Relaxed structures: Pmn21 Cu2MgSiS4(110) on 4H SiC(10-10)

1 cell of Cu2MgSiS4(110) on 2 of SiC(10-10), with [001] along [1-210]; the film is strained by +2.1% and −0.1% in the plane and −1.1% along its normal. The learned potential PET-MAD placed the film on the substrate, for up to three pairs of terminations. DFT then relaxed up to 6 Å on each side of the interface, with the rest of the substrate held and the rest of the film rigid, and the same atoms of each slab alone.

The interface (56 C, 16 Cu, 8 Mg, 32 S and 64 Si atoms), relaxed in r2SCAN+rVV10:
176
Lattice="6.1479 0 0 0 10.0628 0 0 0 50.4" pbc="T T F"
C 1.536 0.694 6.845
C 4.61 0.694 6.845
Si 1.536 2.399 6.907
Si 4.61 2.399 6.907
C 3.072 3.258 7.464
C 6.146 3.258 7.464
Si 3.072 9.985 7.454
Si 6.146 9.985 7.454
C 3.071 8.194 7.691
C 6.146 8.194 7.691
Si 3.072 5.066 7.76
Si 6.146 5.066 7.76
Si 1.535 7.62 8.426
Si 4.609 7.62 8.426
C 1.536 5.689 8.498
C 4.61 5.689 8.498
C 3.073 0.627 9.372
C 6.147 0.627 9.372
Si 0 2.467 9.407
Si 3.074 2.467 9.407
Si 1.536 0.002 10.242
Si 4.61 0.002 10.242
C 1.536 3.169 10.23
C 4.61 3.169 10.23
Si 1.537 5.047 10.303
Si 4.611 5.047 10.303
C 1.536 8.179 10.279
C 4.61 8.179 10.279
C 3.073 5.664 11.147
C 6.147 5.664 11.147
Si 0 7.579 11.141
Si 3.074 7.579 11.141
C 1.537 0.625 12.036
C 4.611 0.625 12.036
Si 1.537 2.516 12.036
Si 4.611 2.516 12.036
Si 0 0.001 12.924
Si 3.074 0.001 12.924
C 0 3.147 12.924
C 3.074 3.147 12.924
Si 0 5.033 12.924
Si 3.074 5.033 12.924
C 0 8.178 12.924
C 3.074 8.178 12.924
C 1.537 5.656 13.811
C 4.611 5.656 13.811
Si 1.537 7.548 13.811
Si 4.611 7.548 13.811
C 0 0.625 14.699
C 3.074 0.625 14.699
Si 0 2.516 14.699
Si 3.074 2.516 14.699
Si 1.537 0.001 15.586
Si 4.611 0.001 15.586
C 1.537 3.147 15.586
C 4.611 3.147 15.586
Si 1.537 5.033 15.586
Si 4.611 5.033 15.586
C 1.537 8.178 15.586
C 4.611 8.178 15.586
C 0 5.656 16.473
C 3.074 5.656 16.473
Si 0 7.548 16.473
Si 3.074 7.548 16.473
C 1.537 0.625 17.361
C 4.611 0.625 17.361
Si 1.537 2.516 17.361
Si 4.611 2.516 17.361
Si 0 0.001 18.248
Si 3.074 0.001 18.248
C 0 3.147 18.248
C 3.074 3.147 18.248
Si 0 5.033 18.248
Si 3.074 5.033 18.248
C 0 8.178 18.248
C 3.074 8.178 18.248
C 1.537 5.656 19.135
C 4.611 5.656 19.135
Si 1.537 7.548 19.135
Si 4.611 7.548 19.135
C 3.066 0.623 20.038
C 6.133 0.624 20.026
Si 3.059 2.517 20.03
Si 6.135 2.516 20.033
Si 1.521 0.015 20.92
Si 4.601 0.007 20.937
C 1.527 3.138 20.922
C 4.584 3.138 20.921
Si 1.538 5.02 20.892
Si 4.619 5.027 20.899
C 1.548 8.192 20.909
C 4.633 8.185 20.931
C 3.075 5.663 21.745
C 0.018 5.664 21.765
Si 0.039 7.534 21.793
Si 3.083 7.546 21.771
C 1.496 0.632 22.7
C 4.581 0.612 22.742
Si 1.455 2.522 22.728
Si 4.609 2.514 22.718
Si 0.012 4.979 23.527
Si 3.092 5.06 23.507
C 3.021 3.188 23.568
C 6.097 3.154 23.554
C 3.087 8.177 23.555
Si 6.131 10.057 23.555
Si 3.017 0.018 23.689
C 0.096 8.199 23.669
Si 4.644 7.471 24.221
C 4.643 5.702 24.293
C 1.544 5.571 24.391
Si 1.657 7.413 24.472
S 2.905 2.98 25.403
Mg 5.4 2.984 25.578
Cu 2.448 0.745 25.735
S 0.029 0.662 25.795
Si 1.851 4.974 26.203
Cu 4.842 6.428 26.244
S 2.463 7.073 26.581
S 6.046 4.697 27.125
Si 5.117 0.024 27.651
S 2.998 0.162 27.798
S 5.709 8.059 27.881
Cu 1.818 8.313 28.303
S 2.78 4.158 28.476
Cu 4.918 3.544 28.837
S 5.838 1.452 29.082
Mg 2.159 1.944 29.255
Mg 5.085 7.282 30.143
S 2.633 7.379 30.181
S 5.847 4.978 30.479
Cu 1.972 5.211 30.483
Cu 5.055 0.788 31.172
S 2.781 0.669 31.355
Si 2.025 8.746 31.677
S 6.032 8.848 31.742
S 2.965 4.219 32.308
Si 5.104 4.321 32.375
S 5.86 2.334 32.697
Cu 1.981 2.224 32.883
Cu 5.043 7.853 33.566
S 2.771 8.088 33.572
S 5.739 5.699 33.89
Mg 2.053 5.751 33.964
Mg 5.123 1.474 34.893
S 2.664 1.529 34.971
S 5.847 9.203 35.287
Cu 1.972 9.435 35.292
Cu 5.055 5.012 35.98
S 2.781 4.894 36.163
Si 2.025 2.908 36.486
S 6.032 3.009 36.551
S 2.965 8.444 37.117
Si 5.104 8.545 37.184
S 5.86 6.558 37.506
Cu 1.981 6.448 37.692
Cu 5.043 2.015 38.375
S 2.771 2.25 38.381
S 5.74 9.919 38.699
Mg 2.041 9.986 38.733
Mg 5.117 5.679 39.69
S 2.644 5.722 39.766
S 5.815 3.339 40.14
Cu 1.963 3.543 40.156
Cu 5.156 9.339 40.824
S 2.848 9.09 40.88
Si 2.045 7.153 41.28
S 6.043 7.249 41.356
Cu 1.702 0.637 41.872
S 2.922 2.514 42
Si 5.083 2.601 42.057
S 5.753 0.665 42.509
Cu 4.912 5.874 42.706
Mg 1.714 4.4 42.863
S 2.799 6.524 43.162
S 5.631 3.96 43.616

The strained slab of Pmn21 Cu2MgSiS4(110) alone (16 Cu, 8 Mg, 32 S and 8 Si atoms), relaxed in r2SCAN+rVV10:
64
Lattice="6.1479 0 0 0 10.0628 0 0 0 32" pbc="T T F"
S 2.554 3.3 6.797
S 5.858 0.732 7.249
Mg 4.782 2.85 7.543
Cu 1.833 1.37 7.685
S 2.676 6.578 7.956
Si 2.014 4.634 8.383
S 5.996 4.707 8.441
Cu 4.788 6.572 8.536
S 2.953 0.009 9.05
Si 5.108 0.098 9.131
S 5.896 8.216 9.53
Cu 2.037 8.012 9.601
Cu 5.016 3.716 10.286
S 2.733 3.893 10.296
S 5.698 1.512 10.655
Mg 2.029 1.55 10.742
Mg 5.101 7.326 11.682
S 2.648 7.4 11.724
S 5.838 4.995 12.05
Cu 1.963 5.228 12.054
Cu 5.046 0.804 12.742
S 2.773 0.686 12.925
Si 2.016 8.763 13.248
S 6.023 8.864 13.313
S 2.956 4.236 13.879
Si 5.095 4.337 13.946
S 5.851 2.351 14.268
Cu 1.973 2.24 14.454
Cu 5.034 7.87 15.137
S 2.762 8.105 15.143
S 5.73 5.715 15.461
Mg 2.044 5.768 15.535
S 2.655 1.545 16.541
Mg 5.114 1.491 16.464
S 5.838 9.219 16.858
Cu 1.963 9.452 16.863
Cu 5.046 5.029 17.551
S 2.773 4.91 17.734
Si 2.016 2.924 18.056
S 6.023 3.026 18.122
S 2.956 8.46 18.688
Si 5.095 8.562 18.755
S 5.851 6.575 19.077
Cu 1.973 6.465 19.263
Cu 5.034 2.031 19.946
S 2.762 2.266 19.952
S 5.731 9.935 20.27
Mg 2.032 10.003 20.304
S 2.635 5.739 21.336
Mg 5.108 5.695 21.261
S 5.806 3.355 21.711
Cu 1.954 3.559 21.727
Cu 5.147 9.356 22.395
S 2.839 9.106 22.45
Si 2.036 7.17 22.851
S 6.034 7.266 22.927
Cu 1.693 0.654 23.443
S 2.913 2.531 23.57
Si 5.074 2.618 23.628
S 5.744 0.682 24.08
Cu 4.903 5.891 24.277
Mg 1.705 4.417 24.433
S 2.79 6.54 24.733
S 5.623 3.977 25.187
